Relaxed crystal structures

GdBiV2O8 (I-4m2), relaxed in HSE06:
{"group": "I-4m2", "cell": {"a": 7.268, "c": 6.367}, "sites": [["Gd", "2a", 0, 0, 0], ["Bi", "2c", 0, 0.5, 0.25], ["V", "2b", 0, 0, 0.5], ["V", "2d", 0, 0.5, 0.75], ["O", "8i", 0.1787, 0, 0.6716], ["O", "8i", 0.3184, 0, 0.0817]]}

Mg3NiO4 (R-3m), relaxed in HSE06:
{"group": "R-3m", "cell": {"a": 2.972, "c": 28.943}, "sites": [["Ni", "3a", 0, 0, 0], ["Mg", "3b", 0, 0, 0.5], ["Mg", "6c", 0, 0, 0.2505], ["O", "6c", 0, 0, 0.1247], ["O", "6c", 0, 0, 0.3751]]}

Li3FeAl2O6 (C2/m), relaxed in HSE06:
{"group": "C2/m", "cell": {"a": 4.934, "b": 8.548, "c": 5.034, "beta": 109.06}, "sites": [["Li", "2a", 0, 0, 0], ["Li", "4g", 0, 0.3308, 0], ["Fe", "2d", 0, 0.5, 0.5], ["Al", "4h", 0, 0.1666, 0.5], ["O", "4i", 0.225, 0, 0.7198], ["O", "8j", 0.2467, 0.3261, 0.7182]]}

RbCo3O6 (C2/m), relaxed in HSE06:
{"group": "C2/m", "cell": {"a": 4.842, "b": 8.381, "c": 6.875, "beta": 102.89}, "sites": [["Rb", "2a", 0, 0, 0], ["Co", "2d", 0, 0.5, 0.5], ["Co", "4h", 0, 0.1669, 0.5], ["O", "4i", 0.2132, 0, 0.6404], ["O", "8j", 0.2103, 0.3345, 0.6409]]}

GdO(NO3) (Aem2), relaxed in HSE06:
{"group": "Aem2", "cell": {"a": 11.128, "b": 5.506, "c": 5.67}, "sites": [["Gd", "4c", 0.104, 0.25, 0], ["N", "4c", 0.3044, 0.25, 0.3616], ["O", "4a", 0, 0, 0.2404], ["O", "4c", 0.3975, 0.25, 0.4619], ["O", "8d", 0.2499, 0.0557, 0.3009]]}

GdO(NO3) (P-421m), relaxed in HSE06:
{"group": "P-42_1m", "cell": {"a": 3.975, "c": 11.173}, "sites": [["Gd", "2c", 0, 0.5, 0.8999], ["O", "2a", 0, 0, 0], ["N", "2c", 0, 0.5, 0.3061], ["O", "2c", 0, 0.5, 0.4121], ["O", "4e", 0.1908, 0.6908, 0.2453]]}

NaNO3 (R-3c), relaxed in HSE06:
{"group": "R-3c", "cell": {"a": 5.098, "c": 16.932}, "sites": [["Na", "6b", 0, 0, 0], ["N", "6a", 0, 0, 0.25], ["O", "18e", 0.2433, 0, 0.25]]}
